Relaxed surfaces of LaAg (Pm-3m)

Miller indices refer to the conventional cell with roughly a = 3.8 Å. A slab's termination, or an adsorbate's site, needn't be the most stable one. Unless it was free, the lattice is the bulk crystal's, which may come from another functional.

A (100) slab with La beyond the crystal's formula (3 Ag and 4 La atoms), relaxed in r2SCAN:
7
Lattice="3.8164 0 0 0 3.8164 0 0 0 27.0893" pbc="T T F"
La 0 0 7.997
Ag 1.908 1.908 9.683
La 0 0 11.64
Ag 1.908 1.908 13.545
La 0 0 15.449
Ag 1.908 1.908 17.407
La 0 0 19.093

A (100) slab with La3 beyond the crystal's formula (2 Ag and 5 La atoms), relaxed in r2SCAN:
7
Lattice="3.8164 0 0 0 3.8164 0 0 0 27.0893" pbc="T T F"
La 1.908 1.908 7.29
La 0 0 9.752
Ag 1.908 1.908 11.569
La 0 0 13.545
Ag 1.908 1.908 15.52
La 0 0 17.337
La 1.908 1.908 19.799

A (100) slab (8 Ag and 8 La atoms), relaxed in r2SCAN:
16
Lattice="3.8164 0 0 0 7.6328 0 0 0 30.9057" pbc="T T F"
La 0 0 8.234
Ag 1.908 1.489 10.148
Ag 1.908 6.144 10.148
La 0 3.816 11.155
La 0 0 12.203
Ag 1.908 2.291 13.39
Ag 1.908 5.342 13.39
La 0 0 15.453
La 0 3.816 15.453
Ag 1.908 2.291 17.516
Ag 1.908 5.342 17.516
La 0 0 18.703
La 0 3.816 19.75
Ag 1.908 1.489 20.758
Ag 1.908 6.144 20.758
La 0 0 22.672
